Relaxed surfaces of SbSn3Te2 (P-3m1)

Miller indices refer to the conventional cell with roughly a = 4.4 Å, c = 10.8 Å. A slab's termination, or an adsorbate's site, needn't be the most stable one. Unless it was free, the lattice is the bulk crystal's, which may come from another functional.

A (01-12) slab (5 Sb, 15 Sn and 10 Te atoms), relaxed in r2SCAN+rVV10:
30
Lattice="4.4117 0 0 0 13.2041 0 0 0 26.8943" pbc="T T F"
Sb 2.206 11.134 7.018
Te 2.206 2.3 7.104
Te 2.206 6.758 7.063
Sn 0 4.413 7.329
Sn 0 8.902 7.361
Sn 0 13.165 7.438
Sn 2.206 11.171 9.988
Sn 2.206 6.649 10.244
Sn 2.206 2.138 10.337
Te 0 4.451 10.256
Te 0 8.878 10.308
Sb 0 0.055 10.359
Sn 0 0.094 13.36
Sb 2.206 2.211 13.447
Te 2.206 6.608 13.38
Sn 0 8.813 13.447
Sn 0 4.328 13.534
Te 2.206 11.018 13.514
Sb 0 4.367 16.535
Sn 2.206 2.284 16.557
Te 0 8.748 16.586
Sn 2.206 10.977 16.65
Te 0 13.175 16.639
Sn 2.206 6.456 16.906
Sn 0 4.461 19.456
Sn 0 8.724 19.533
Sn 0 0.009 19.566
Te 2.206 2.122 19.79
Te 2.206 10.868 19.832
Sb 2.206 6.492 19.876

A (01-13) slab (5 Sb, 15 Sn and 10 Te atoms), relaxed in r2SCAN+rVV10 with the first 11 atoms held:
30
Lattice="4.4117 0 0 -2.2058 15.7268 0 0 0 26.8324" pbc="T T F"
Sn 2.206 12.04 11.405
Te 0 9.88 11.844
Sn 2.206 7.637 12.372
Sb 0 5.569 12.713
Sn 2.206 3.501 13.054
Te 0 1.258 13.582
Sn 0 14.825 14.021
Te 2.206 12.665 14.46
Sn 0 10.421 14.988
Sb 2.206 8.353 15.329
Sn 0 6.286 15.67
Sn 2.206 2.103 7.228
Sb -0.001 0.176 7.352
Sn 0.004 13.654 8.048
Te 2.205 11.532 8.354
Sn 0.005 9.275 8.952
Te 2.206 7.182 9.208
Sn 0.004 4.996 9.824
Sb 2.206 2.875 10.095
Sn 0.001 0.791 10.257
Te 0.002 14.266 10.923
Te 2.202 3.982 16.194
Sn 0 1.793 16.718
Te -0.003 15.359 17.096
Sn 2.203 13.074 17.367
Sb -0.004 11.122 17.951
Sn 2.201 8.903 18.181
Te -0.007 6.936 18.805
Sn 2.199 4.446 19.128
Te -0.009 2.535 19.632

A (01-11) slab (8 Sb, 24 Sn and 16 Te atoms), relaxed in r2SCAN+rVV10:
48
Lattice="4.4117 0 0 0 22.8523 0 0 0 28.6828" pbc="T T F"
Sn 0 5.119 7.258
Te 2.206 7.055 7.568
Te 0 18.804 7.826
Sn 0 9.611 8.495
Sn 2.206 20.647 8.529
Sb 2.206 11.582 8.723
Sb 0 0.203 8.783
Sn 2.206 1.932 9.716
Sn 0 13.502 9.748
Te 0 4.327 10.1
Te 2.206 15.777 10.059
Sn 2.206 6.416 10.675
Sn 0 17.816 10.665
Te 0 8.55 11.257
Te 2.206 20.007 11.425
Sn 0 22.283 11.632
Sn 2.206 10.874 11.664
Sb 2.206 1.383 12.585
Sb 0 12.735 12.589
Sn 2.206 14.805 12.99
Sn 0 3.42 13.262
Te 2.206 5.555 13.66
Te 0 16.943 13.801
Sn 0 7.729 14.321
Sn 2.206 18.956 14.361
Te 2.206 9.742 14.882
Te 0 21.13 15.022
Sn 2.206 0.413 15.421
Sn 0 11.879 15.692
Sb 0 2.45 16.098
Sb 2.206 13.95 16.094
Sn 0 15.811 17.019
Sn 2.206 4.402 17.051
Te 0 6.678 17.257
Te 2.206 18.135 17.425
Sn 2.206 8.869 18.017
Sn 0 20.269 18.008
Te 0 10.908 18.623
Te 2.206 22.358 18.583
Sn 2.206 13.183 18.935
Sn 0 1.901 18.967
Sb 2.206 3.629 19.9
Sb 0 15.103 19.959
Sn 0 6.038 20.154
Sn 2.206 17.074 20.188
Te 2.206 7.881 20.857
Te 0 19.629 21.115
Sn 2.206 21.566 21.425

A (0001) slab (1 Sb, 3 Sn and 2 Te atoms), relaxed in r2SCAN+rVV10 with the first 2 atoms held:
6
Lattice="4.4117 0 0 -2.2058 3.8206 0 0 0 23.1277" pbc="T T F"
Te 0 2.547 10.738
Sn 2.206 1.274 12.659
Te 2.206 1.274 7.109
Sn 0 0 8.663
Sb 0 0 14.619
Sn 0 2.547 16.136

A (12-32) slab (8 Sb, 24 Sn and 16 Te atoms), relaxed in r2SCAN+rVV10:
48
Lattice="11.6371 0 0 -3.3449 11.1826 0 0 0 24.1109" pbc="T T F"
Sb 8.292 11.176 7.004
Te 6.699 3.637 7.108
Te 1.621 7.463 7.099
Sn 4.144 5.59 7.305
Sn 9.231 1.889 7.482
Sn -0.875 9.364 7.462
Sb -0.751 4.108 8.441
Te 5.842 7.723 8.385
Te 4.133 0.371 8.456
Sn 3.188 9.579 8.542
Sn 1.361 1.949 8.688
Sn 8.267 5.77 8.666
Sn 7.664 10.187 9.674
Sn 5.884 2.683 9.781
Sn 0.775 6.408 9.797
Te 3.305 4.512 9.881
Sb -1.719 8.151 9.982
Te 8.343 0.796 10.061
Sn 10.175 3.12 11.14
Sn 4.993 6.74 11.16
Te 2.512 8.625 11.24
Te 7.476 4.846 11.335
Sn -0.127 10.389 11.255
Sb 0.78 1.041 11.407
Sb 0.056 5.3 12.704
Te 4.997 1.496 12.776
Sn 9.256 7.136 12.856
Te 6.617 8.899 12.87
Sn 2.298 3.221 12.971
Sn 4.135 10.785 12.951
Te 4.13 5.546 14.05
Sb -0.79 9.374 14.129
Te 9.169 1.83 14.23
Sn 6.589 3.658 14.33
Sn -3.284 11.116 14.314
Sn 1.464 7.338 14.437
Sn 4.206 0.572 15.444
Sn -0.525 4.393 15.423
Sn 5.94 7.945 15.569
Sb 1.588 2.233 15.67
Te 8.341 5.971 15.655
Te 3.286 9.801 15.726
Sn 3.242 4.453 16.629
Sn -1.634 8.16 16.649
Sn 8.329 0.752 16.806
Te 5.774 2.704 17.003
Te 7.508 10.061 17.011
Sb 0.837 6.349 17.106
